Relaxed structures from a DFT study of SiClF3 adsorbed on Si-terminated tetragonal WSi2(112)

They can include metastable forms and reference structures, such as a clean host or a free molecule. Learned potentials proposed many of the starting structures, and made any amorphous part.

A slab (ClF3Si61W24), relaxed in rev-vdW-DF2 with the first 48 atoms held:
89
Lattice="12.8777 0 0 -3.2607 9.6582 0 0 0 27.5" pbc="T T F"
Si 3.079 3.092 6
Si 9.518 3.092 6
Si -0.154 6.311 6
Si 6.285 6.311 6
Si 3.051 9.531 6
Si 9.49 9.531 6
Si 5.51 2.3 6.67
Si 11.949 2.3 6.67
Si 2.276 5.519 6.67
Si 8.715 5.519 6.67
Si -0.957 8.739 6.67
Si 5.482 8.739 6.67
W 1.479 1.485 7.322
W 7.918 1.485 7.322
W 4.685 4.705 7.322
W 11.124 4.705 7.322
W 1.451 7.924 7.322
W 7.89 7.924 7.322
Si 3.887 0.671 7.973
Si 10.326 0.671 7.973
Si 0.654 3.89 7.973
Si 7.093 3.89 7.973
Si 3.86 7.109 7.973
Si 10.299 7.109 7.973
Si 3.085 3.098 8.643
Si 9.524 3.098 8.643
Si -0.148 6.317 8.643
Si 6.29 6.317 8.643
Si 3.057 9.537 8.643
Si 9.496 9.537 8.643
W 5.493 2.283 9.294
W 11.932 2.283 9.294
W 2.26 5.503 9.294
W 8.699 5.503 9.294
W -0.973 8.722 9.294
W 5.465 8.722 9.294
Si 1.462 1.468 9.946
Si 7.901 1.468 9.946
Si 4.668 4.688 9.946
Si 11.107 4.688 9.946
Si 1.435 7.907 9.946
Si 7.874 7.907 9.946
Si 3.893 0.676 10.616
Si 10.332 0.676 10.616
Si 0.66 3.896 10.616
Si 7.099 3.896 10.616
Si 3.866 7.115 10.616
Si 10.304 7.115 10.616
W 3.077 3.09 11.271
W 9.516 3.09 11.271
W -0.156 6.309 11.27
W 6.283 6.309 11.271
W 3.049 9.529 11.271
W 9.489 9.528 11.27
Si 5.504 2.299 11.882
Si 11.943 2.3 11.878
Si 2.271 5.519 11.88
Si 8.71 5.519 11.882
Si -0.961 8.737 11.882
Si 5.477 8.738 11.876
Si 1.466 1.456 12.76
Si 7.902 1.456 12.762
Si 4.671 4.676 12.764
Si 11.109 4.675 12.764
Si 1.436 7.895 12.765
Si 7.877 7.894 12.766
W 3.917 0.704 13.178
W 10.356 0.704 13.174
W 0.684 3.923 13.177
W 7.123 3.923 13.178
W 3.889 7.143 13.176
W 10.329 7.142 13.177
Si 3.087 3.053 13.886
Si 9.527 3.05 13.888
Si -0.145 6.274 13.886
Si 6.295 6.273 13.889
Si 3.059 9.492 13.887
Si 9.499 9.492 13.884
Si -0.734 2.219 14.38
Si 5.702 2.221 14.388
Si 2.471 5.439 14.386
Si 8.915 5.434 14.389
Si -0.768 8.661 14.391
Si 5.667 8.663 14.371
Cl 8.386 8.265 17.231
F 10.592 1.376 17.408
F 5.618 9.164 17.808
Si 7.117 9.604 18.043
F 10.623 0.054 19.598

A slab (ClF3Si61W24), relaxed in rev-vdW-DF2 with the first 48 atoms held:
89
Lattice="12.8777 0 0 -3.2607 9.6582 0 0 0 27.5" pbc="T T F"
Si 3.079 3.092 6
Si 9.518 3.092 6
Si -0.154 6.311 6
Si 6.285 6.311 6
Si 3.051 9.531 6
Si 9.49 9.531 6
Si 5.51 2.3 6.67
Si 11.949 2.3 6.67
Si 2.276 5.519 6.67
Si 8.715 5.519 6.67
Si -0.957 8.739 6.67
Si 5.482 8.739 6.67
W 1.479 1.485 7.322
W 7.918 1.485 7.322
W 4.685 4.705 7.322
W 11.124 4.705 7.322
W 1.451 7.924 7.322
W 7.89 7.924 7.322
Si 3.887 0.671 7.973
Si 10.326 0.671 7.973
Si 0.654 3.89 7.973
Si 7.093 3.89 7.973
Si 3.86 7.109 7.973
Si 10.299 7.109 7.973
Si 3.085 3.098 8.643
Si 9.524 3.098 8.643
Si -0.148 6.317 8.643
Si 6.29 6.317 8.643
Si 3.057 9.537 8.643
Si 9.496 9.537 8.643
W 5.493 2.283 9.294
W 11.932 2.283 9.294
W 2.26 5.503 9.294
W 8.699 5.503 9.294
W -0.973 8.722 9.294
W 5.465 8.722 9.294
Si 1.462 1.468 9.946
Si 7.901 1.468 9.946
Si 4.668 4.688 9.946
Si 11.107 4.688 9.946
Si 1.435 7.907 9.946
Si 7.874 7.907 9.946
Si 3.893 0.676 10.616
Si 10.332 0.676 10.616
Si 0.66 3.896 10.616
Si 7.099 3.896 10.616
Si 3.866 7.115 10.616
Si 10.304 7.115 10.616
W 3.077 3.09 11.271
W 9.516 3.089 11.271
W -0.156 6.309 11.272
W 6.282 6.309 11.271
W 3.049 9.528 11.271
W 9.489 9.529 11.27
Si 5.504 2.299 11.881
Si 11.944 2.298 11.883
Si 2.271 5.518 11.882
Si 8.709 5.52 11.876
Si -0.962 8.739 11.878
Si 5.478 8.737 11.881
Si 1.465 1.457 12.762
Si 7.903 1.456 12.762
Si 4.671 4.676 12.764
Si 11.111 4.673 12.76
Si 1.438 7.894 12.761
Si 7.875 7.895 12.769
W 3.918 0.704 13.177
W 10.357 0.704 13.177
W 0.684 3.923 13.178
W 7.123 3.923 13.177
W 3.889 7.143 13.178
W 10.33 7.142 13.174
Si 9.527 3.049 13.888
Si 3.088 3.053 13.886
Si -0.147 6.27 13.889
Si 6.294 6.274 13.888
Si 3.059 9.492 13.886
Si 9.501 9.49 13.884
Si -0.731 2.214 14.392
Si 5.704 2.221 14.386
Si 2.47 5.439 14.388
Si 8.918 5.43 14.37
Si -0.757 8.654 14.377
Si 5.666 8.665 14.388
Cl 8.33 8.355 17.254
F -1.774 7.305 17.398
F 9.24 5.582 17.787
Si 9.677 7.079 18.038
F 9.796 7.303 19.596

A slab (ClF3Si61W24), relaxed in rev-vdW-DF2 with the first 48 atoms held:
89
Lattice="12.8777 0 0 -3.2607 9.6582 0 0 0 27.5" pbc="T T F"
Si 3.079 3.092 6
Si 9.518 3.092 6
Si -0.154 6.311 6
Si 6.285 6.311 6
Si 3.051 9.531 6
Si 9.49 9.531 6
Si 5.51 2.3 6.67
Si 11.949 2.3 6.67
Si 2.276 5.519 6.67
Si 8.715 5.519 6.67
Si -0.957 8.739 6.67
Si 5.482 8.739 6.67
W 1.479 1.485 7.322
W 7.918 1.485 7.322
W 4.685 4.705 7.322
W 11.124 4.705 7.322
W 1.451 7.924 7.322
W 7.89 7.924 7.322
Si 3.887 0.671 7.973
Si 10.326 0.671 7.973
Si 0.654 3.89 7.973
Si 7.093 3.89 7.973
Si 3.86 7.109 7.973
Si 10.299 7.109 7.973
Si 3.085 3.098 8.643
Si 9.524 3.098 8.643
Si -0.148 6.317 8.643
Si 6.29 6.317 8.643
Si 3.057 9.537 8.643
Si 9.496 9.537 8.643
W 5.493 2.283 9.294
W 11.932 2.283 9.294
W 2.26 5.503 9.294
W 8.699 5.503 9.294
W -0.973 8.722 9.294
W 5.465 8.722 9.294
Si 1.462 1.468 9.946
Si 7.901 1.468 9.946
Si 4.668 4.688 9.946
Si 11.107 4.688 9.946
Si 1.435 7.907 9.946
Si 7.874 7.907 9.946
Si 3.893 0.676 10.616
Si 10.332 0.676 10.616
Si 0.66 3.896 10.616
Si 7.099 3.896 10.616
Si 3.866 7.115 10.616
Si 10.304 7.115 10.616
W 3.077 3.09 11.27
W 9.516 3.09 11.27
W -0.156 6.309 11.27
W 6.282 6.309 11.269
W 3.049 9.529 11.27
W 9.488 9.528 11.268
Si 5.505 2.299 11.881
Si 11.944 2.299 11.881
Si 2.271 5.519 11.881
Si 8.71 5.519 11.881
Si -0.961 8.738 11.88
Si 5.478 8.737 11.879
Si 1.465 1.457 12.765
Si 7.903 1.457 12.763
Si 4.671 4.676 12.765
Si 11.109 4.675 12.764
Si 1.436 7.895 12.764
Si 7.875 7.894 12.769
W 3.917 0.704 13.177
W 10.357 0.703 13.177
W 0.684 3.923 13.177
W 7.124 3.923 13.178
W 3.889 7.143 13.177
W 10.329 7.143 13.177
Si 3.088 3.055 13.886
Si 9.527 3.054 13.887
Si -0.146 6.274 13.886
Si 6.294 6.276 13.885
Si 3.058 9.495 13.885
Si 9.502 9.496 13.877
Si -0.745 2.228 14.389
Si 5.698 2.225 14.388
Si 2.464 5.443 14.388
Si 8.903 5.445 14.387
Si -0.771 8.665 14.385
Si 5.658 8.671 14.381
F 7.651 7.713 17.135
F 9.726 9.22 17.263
F 10.653 0.57 17.591
Si 8.289 8.959 17.866
Cl 8.421 8.609 19.843

A slab (ClF3Si61W24), relaxed in rev-vdW-DF2 with the first 48 atoms held:
89
Lattice="12.8777 0 0 -3.2607 9.6582 0 0 0 27.5" pbc="T T F"
Si 3.079 3.092 6
Si 9.518 3.092 6
Si -0.154 6.311 6
Si 6.285 6.311 6
Si 3.051 9.531 6
Si 9.49 9.531 6
Si 5.51 2.3 6.67
Si 11.949 2.3 6.67
Si 2.276 5.519 6.67
Si 8.715 5.519 6.67
Si -0.957 8.739 6.67
Si 5.482 8.739 6.67
W 1.479 1.485 7.322
W 7.918 1.485 7.322
W 4.685 4.705 7.322
W 11.124 4.705 7.322
W 1.451 7.924 7.322
W 7.89 7.924 7.322
Si 3.887 0.671 7.973
Si 10.326 0.671 7.973
Si 0.654 3.89 7.973
Si 7.093 3.89 7.973
Si 3.86 7.109 7.973
Si 10.299 7.109 7.973
Si 3.085 3.098 8.643
Si 9.524 3.098 8.643
Si -0.148 6.317 8.643
Si 6.29 6.317 8.643
Si 3.057 9.537 8.643
Si 9.496 9.537 8.643
W 5.493 2.283 9.294
W 11.932 2.283 9.294
W 2.26 5.503 9.294
W 8.699 5.503 9.294
W -0.973 8.722 9.294
W 5.465 8.722 9.294
Si 1.462 1.468 9.946
Si 7.901 1.468 9.946
Si 4.668 4.688 9.946
Si 11.107 4.688 9.946
Si 1.435 7.907 9.946
Si 7.874 7.907 9.946
Si 3.893 0.676 10.616
Si 10.332 0.676 10.616
Si 0.66 3.896 10.616
Si 7.099 3.896 10.616
Si 3.866 7.115 10.616
Si 10.304 7.115 10.616
W 3.077 3.09 11.271
W 9.515 3.089 11.269
W -0.156 6.309 11.268
W 6.283 6.309 11.27
W 3.05 9.529 11.271
W 9.489 9.528 11.27
Si 5.504 2.299 11.881
Si 11.942 2.3 11.878
Si 2.271 5.519 11.882
Si 8.71 5.518 11.88
Si -0.962 8.738 11.881
Si 5.477 8.738 11.881
Si 1.466 1.455 12.76
Si 7.904 1.456 12.764
Si 4.67 4.675 12.763
Si 11.108 4.673 12.767
Si 1.439 7.895 12.762
Si 7.876 7.894 12.762
W 3.917 0.705 13.177
W 10.357 0.704 13.177
W 0.684 3.924 13.178
W 7.123 3.924 13.177
W 3.89 7.143 13.177
W 10.329 7.142 13.177
Si 3.086 3.051 13.888
Si 9.527 3.051 13.885
Si -0.144 6.273 13.878
Si 6.293 6.271 13.886
Si 3.06 9.491 13.887
Si 9.5 9.486 13.886
Si -0.718 2.204 14.377
Si 5.705 2.218 14.387
Si 2.477 5.434 14.389
Si 8.914 5.434 14.385
Si -0.752 8.65 14.385
Si 5.679 8.656 14.387
F 10.947 4.106 17.141
F -0.422 6.183 17.195
F 0.591 3.856 17.576
Si -0.674 4.761 17.838
Cl -1.003 4.948 19.814

A slab (ClF3Si61W24), relaxed in rev-vdW-DF2 with the first 48 atoms held:
89
Lattice="12.8777 0 0 -3.2607 9.6582 0 0 0 27.5" pbc="T T F"
Si 3.079 3.092 6
Si 9.518 3.092 6
Si -0.154 6.311 6
Si 6.285 6.311 6
Si 3.051 9.531 6
Si 9.49 9.531 6
Si 5.51 2.3 6.67
Si 11.949 2.3 6.67
Si 2.276 5.519 6.67
Si 8.715 5.519 6.67
Si -0.957 8.739 6.67
Si 5.482 8.739 6.67
W 1.479 1.485 7.322
W 7.918 1.485 7.322
W 4.685 4.705 7.322
W 11.124 4.705 7.322
W 1.451 7.924 7.322
W 7.89 7.924 7.322
Si 3.887 0.671 7.973
Si 10.326 0.671 7.973
Si 0.654 3.89 7.973
Si 7.093 3.89 7.973
Si 3.86 7.109 7.973
Si 10.299 7.109 7.973
Si 3.085 3.098 8.643
Si 9.524 3.098 8.643
Si -0.148 6.317 8.643
Si 6.29 6.317 8.643
Si 3.057 9.537 8.643
Si 9.496 9.537 8.643
W 5.493 2.283 9.294
W 11.932 2.283 9.294
W 2.26 5.503 9.294
W 8.699 5.503 9.294
W -0.973 8.722 9.294
W 5.465 8.722 9.294
Si 1.462 1.468 9.946
Si 7.901 1.468 9.946
Si 4.668 4.688 9.946
Si 11.107 4.688 9.946
Si 1.435 7.907 9.946
Si 7.874 7.907 9.946
Si 3.893 0.676 10.616
Si 10.332 0.676 10.616
Si 0.66 3.896 10.616
Si 7.099 3.896 10.616
Si 3.866 7.115 10.616
Si 10.304 7.115 10.616
W 3.077 3.09 11.271
W 9.515 3.09 11.27
W -0.156 6.309 11.268
W 6.283 6.309 11.27
W 3.049 9.529 11.27
W 9.489 9.528 11.27
Si 5.505 2.299 11.881
Si 11.942 2.301 11.878
Si 2.272 5.519 11.882
Si 8.71 5.518 11.882
Si -0.962 8.738 11.881
Si 5.477 8.738 11.881
Si 1.466 1.455 12.76
Si 7.904 1.456 12.764
Si 4.67 4.675 12.764
Si 11.108 4.674 12.766
Si 1.439 7.896 12.761
Si 7.876 7.894 12.762
W 3.917 0.705 13.178
W 10.357 0.704 13.177
W 0.684 3.924 13.177
W 7.123 3.924 13.177
W 3.89 7.143 13.177
W 10.329 7.142 13.176
Si 3.086 3.052 13.888
Si 9.526 3.051 13.887
Si -0.144 6.273 13.879
Si 6.294 6.272 13.886
Si 3.06 9.492 13.886
Si 9.5 9.486 13.886
Si -0.72 2.205 14.377
Si 5.704 2.219 14.387
Si 2.475 5.436 14.388
Si 8.914 5.435 14.39
Si -0.754 8.651 14.386
Si 5.678 8.658 14.386
F -0.889 6.057 17.101
F 11.024 3.692 17.352
F 0.681 4.077 17.554
Si -0.741 4.685 17.871
Cl -0.946 4.982 19.85
